Relaxed structures: Fm-3m Al(111) on P6/mmm YCo5(0001)

3 cells of Al(111) on 1 of YCo5(0001), with [11-2] along [11-20]; the film is strained by +1.0% and +1.0% in the plane and −0.6% along its normal. The learned potential PET-MAD placed the film on the substrate, for up to three pairs of terminations. DFT then relaxed up to 6 Å on each side of the interface, with the rest of the substrate held and the rest of the film rigid, and the same atoms of each slab alone.

The interface (18 Al, 15 Co and 3 Y atoms), relaxed in r2SCAN+rVV10:
36
Lattice="4.9212 0 0 -2.4606 4.2618 0 0 0 36" pbc="T T F"
Y 0 0 6.521
Co 2.461 1.421 6.521
Co 0 2.841 6.521
Co 2.461 0 8.465
Co -1.23 2.131 8.465
Co 1.23 2.131 8.465
Y 0 0 10.409
Co 2.461 1.421 10.409
Co 0 2.841 10.409
Co -1.229 2.131 12.345
Co 1.231 2.131 12.344
Co 2.461 0.001 12.362
Y 0.002 0.001 14.216
Co 2.462 1.468 14.3
Co 0.002 2.796 14.299
Co 1.225 2.121 16.247
Co 3.689 2.13 16.245
Co 0.003 4.259 16.228
Al 2.459 4.256 17.302
Al 2.458 1.42 18.242
Al 0 2.839 18.242
Al 1.626 0.004 20.431
Al -0.806 1.407 20.434
Al 1.661 2.875 20.423
Al 0.817 1.409 22.745
Al 3.277 2.83 22.745
Al 0.817 4.25 22.745
Al 2.457 1.409 25.028
Al -0.004 2.83 25.028
Al 2.457 4.25 25.028
Al 4.102 1.405 27.307
Al 1.642 2.825 27.307
Al -0.819 4.246 27.307
Al 0.823 1.399 29.611
Al 3.283 2.819 29.611
Al 0.823 4.24 29.611

The slab of P6/mmm YCo5(0001) alone (15 Co and 3 Y atoms), relaxed in r2SCAN+rVV10:
18
Lattice="4.9212 0 0 -2.4606 4.2618 0 0 0 23.04" pbc="T T F"
Y 0 0 6.66
Co 2.461 1.421 6.66
Co 0 2.841 6.66
Co 2.461 0 8.604
Co -1.23 2.131 8.604
Co 1.23 2.131 8.604
Y 0 0 10.548
Co 2.461 1.421 10.548
Co 0 2.841 10.548
Co 1.22 2.115 12.527
Co 3.689 2.117 12.487
Co -0.011 4.254 12.489
Co 2.538 1.362 14.446
Co -0.093 2.873 14.449
Y 2.439 4.227 14.462
Co 1.132 1.963 16.227
Co 3.676 2.023 16.385
Co -0.093 4.2 16.383

The strained slab of Fm-3m Al(111) alone (18 Al atoms), relaxed in r2SCAN+rVV10:
18
Lattice="4.9212 0 0 -2.4606 4.2618 0 0 0 25.6" pbc="T T F"
Al 0.017 0.031 6.984
Al 2.477 1.452 6.984
Al 0.017 2.872 6.984
Al 1.64 0.003 9.321
Al -0.821 1.424 9.321
Al 1.64 2.844 9.321
Al 3.282 0.005 11.659
Al 0.821 1.426 11.659
Al -1.639 2.846 11.659
Al 0.001 0.005 13.941
Al 2.462 1.426 13.941
Al 0.001 2.846 13.941
Al 1.647 0.001 16.22
Al -0.814 1.421 16.22
Al 1.647 2.842 16.22
Al 0.828 1.415 18.524
Al -1.633 2.836 18.524
Al 0.828 4.256 18.524
